Relaxed structures: Fddd TiGe2(010) on Pmmn Ag3Sn(100)

4 cells of TiGe2(010) on 3 of Ag3Sn(100), with [100] along [001]; the film is strained by +3.4% and +3.0% in the plane and −1.2% along its normal. The learned potential PET-MAD placed the film on the substrate, for up to three pairs of terminations. DFT then relaxed up to 6 Å on each side of the interface, with the rest of the substrate held and the rest of the film rigid, and the same atoms of each slab alone.

The interface (45 Ag, 48 Ge, 15 Sn and 24 Ti atoms), relaxed in r2SCAN+rVV10:
132
Lattice="5.1652 0 0 0 18.0646 0 0 0 38.4" pbc="T T F"
Sn 0.898 0.003 7.577
Sn 0.898 6.025 7.577
Sn 0.898 12.046 7.577
Ag 3.447 1.488 7.833
Ag 0.903 3.01 7.819
Ag 3.447 4.535 7.834
Ag 3.447 7.51 7.833
Ag 0.903 9.031 7.819
Ag 3.447 10.557 7.834
Ag 3.447 13.531 7.833
Ag 0.903 15.053 7.819
Ag 3.447 16.578 7.834
Ag 4.311 0.001 10.182
Ag 1.71 1.463 10.175
Sn 4.273 3.013 10.194
Ag 1.707 4.561 10.175
Ag 4.311 6.023 10.182
Ag 1.71 7.484 10.175
Sn 4.273 9.035 10.194
Ag 1.707 10.582 10.175
Ag 4.311 12.044 10.182
Ag 1.71 13.506 10.175
Sn 4.273 15.056 10.194
Ag 1.707 16.604 10.175
Sn 0.869 0 12.583
Ag 3.425 1.506 12.583
Ag 0.894 3.011 12.583
Ag 3.425 4.516 12.583
Sn 0.869 6.021 12.583
Ag 3.425 7.528 12.583
Ag 0.894 9.032 12.583
Ag 3.425 10.537 12.583
Sn 0.869 12.043 12.583
Ag 3.425 13.549 12.583
Ag 0.894 15.054 12.583
Ag 3.425 16.559 12.583
Ag 1.731 1.531 14.917
Ag 1.699 10.58 14.936
Sn 4.217 15.068 14.949
Sn 4.327 3.005 14.971
Ag 1.765 4.472 14.957
Ag 4.276 6.08 14.986
Sn 4.242 9.016 14.975
Ag 4.239 12.045 14.992
Ag 1.683 13.514 14.959
Ag 4.232 18.017 14.99
Ag 1.726 7.499 15.058
Ag 1.708 16.587 15.084
Sn 0.778 0.205 17.307
Ag 3.371 1.456 17.269
Ag 3.483 4.617 17.279
Sn 0.921 5.857 17.319
Ag 0.873 9.194 17.251
Ag 3.445 10.429 17.287
Ag 3.333 13.733 17.295
Ag 0.763 14.951 17.26
Sn 0.833 12.075 17.597
Ag 3.389 7.569 17.693
Ag 3.405 16.574 17.692
Ag 0.873 3.029 17.788
Ge 3.426 3.037 19.318
Ge 0.69 7.72 19.314
Ge 3.415 12.083 19.302
Ge 0.95 16.449 19.321
Ti 2.093 0.782 19.92
Ti 4.721 5.327 19.915
Ti 2.124 9.861 19.938
Ti 4.69 14.318 19.945
Ge 0.832 3.054 20.525
Ge 3.346 7.557 20.468
Ge 3.465 16.616 20.466
Ge 0.828 12.088 20.564
Ge 4.706 0.802 21.175
Ge 2.113 5.302 21.175
Ge 4.687 9.808 21.178
Ge 2.134 14.359 21.187
Ti 3.406 3.053 21.968
Ti 0.828 7.554 21.958
Ti 3.409 12.08 21.96
Ti 0.821 16.609 21.957
Ge 2.119 0.79 22.662
Ge 4.698 5.311 22.661
Ge 2.111 9.82 22.674
Ge 4.703 14.347 22.677
Ge 0.824 3.052 23.393
Ge 3.408 7.565 23.381
Ge 0.822 12.082 23.406
Ge 3.405 16.6 23.385
Ti 4.694 0.791 24.017
Ti 2.119 5.31 24.017
Ti 4.697 9.82 24.017
Ti 2.117 14.343 24.022
Ge 3.406 3.052 24.802
Ge 0.823 7.568 24.802
Ge 3.406 12.084 24.802
Ge 0.823 16.6 24.802
Ge 2.118 0.793 25.528
Ge 4.7 5.309 25.528
Ge 2.118 9.825 25.528
Ge 4.7 14.341 25.528
Ti 0.824 3.052 26.277
Ti 3.406 7.568 26.277
Ti 0.824 12.084 26.277
Ti 3.406 16.6 26.277
Ge 4.703 0.786 26.995
Ge 2.12 5.302 26.995
Ge 4.703 9.818 26.995
Ge 2.12 14.334 26.995
Ge 3.416 3.041 27.561
Ge 0.833 7.557 27.561
Ge 3.416 12.073 27.561
Ge 0.833 16.59 27.561
Ti 2.114 0.791 28.256
Ti 4.697 5.308 28.256
Ti 2.114 9.824 28.256
Ti 4.697 14.34 28.256
Ge 0.832 3.057 29.228
Ge 3.415 7.573 29.228
Ge 0.832 12.09 29.228
Ge 3.415 16.606 29.228
Ge 4.721 0.798 29.806
Ge 2.139 5.314 29.806
Ge 4.721 9.83 29.806
Ge 2.139 14.346 29.806
Ti 3.413 3.048 30.253
Ti 0.83 7.564 30.253
Ti 3.413 12.08 30.253
Ti 0.83 16.596 30.253
Ge 2.16 0.762 30.939
Ge 4.743 5.278 30.939
Ge 2.16 9.794 30.939
Ge 4.743 14.31 30.939

The strained slab of Fddd TiGe2(010) alone (48 Ge and 24 Ti atoms), relaxed in r2SCAN+rVV10:
72
Lattice="5.1652 0 0 0 18.0646 0 0 0 25.6" pbc="T T F"
Ge 3.537 2.842 6.94
Ge 0.956 7.358 6.94
Ge 3.536 11.876 6.94
Ge 0.953 16.392 6.94
Ti 2.098 0.707 7.636
Ti 4.681 5.223 7.636
Ti 2.098 9.74 7.637
Ti 4.68 14.256 7.636
Ge 0.931 3.048 8.036
Ge 3.515 7.565 8.035
Ge 0.93 12.08 8.035
Ge 3.513 16.596 8.035
Ge 4.71 0.834 8.692
Ge 2.128 5.35 8.692
Ge 4.711 9.866 8.693
Ge 2.127 14.382 8.692
Ti 3.39 3.048 9.657
Ti 0.807 7.564 9.658
Ti 3.39 12.08 9.658
Ti 0.808 16.596 9.658
Ge 2.122 0.774 10.337
Ge 4.705 5.29 10.337
Ge 2.122 9.806 10.337
Ge 4.705 14.322 10.337
Ge 0.829 3.048 10.967
Ge 3.411 7.564 10.967
Ge 0.829 12.08 10.967
Ge 3.412 16.596 10.967
Ti 4.697 0.802 11.618
Ti 2.114 5.318 11.617
Ti 4.697 9.835 11.618
Ti 2.114 14.351 11.618
Ge 3.408 3.054 12.434
Ge 0.825 7.571 12.434
Ge 3.408 12.087 12.434
Ge 0.825 16.603 12.434
Ge 2.119 0.795 13.159
Ge 4.702 5.312 13.159
Ge 2.119 9.828 13.159
Ge 4.702 14.344 13.159
Ti 0.825 3.055 13.909
Ti 3.408 7.571 13.909
Ti 0.825 12.087 13.909
Ti 3.408 16.603 13.909
Ge 4.705 0.789 14.626
Ge 2.122 5.305 14.626
Ge 4.705 9.821 14.626
Ge 2.122 14.337 14.626
Ge 3.417 3.044 15.192
Ge 0.835 7.56 15.192
Ge 3.417 12.076 15.192
Ge 0.835 16.593 15.192
Ti 2.116 0.794 15.888
Ti 4.699 5.31 15.888
Ti 2.116 9.826 15.888
Ti 4.699 14.343 15.888
Ge 0.834 3.06 16.859
Ge 3.417 7.576 16.859
Ge 0.834 12.092 16.859
Ge 3.417 16.608 16.859
Ge 4.723 0.801 17.437
Ge 2.141 5.317 17.437
Ge 4.723 9.833 17.437
Ge 2.141 14.349 17.437
Ti 3.414 3.051 17.884
Ti 0.832 7.567 17.884
Ti 3.414 12.083 17.884
Ti 0.832 16.599 17.884
Ge 2.162 0.764 18.571
Ge 4.744 5.281 18.571
Ge 2.162 9.797 18.571
Ge 4.744 14.313 18.571
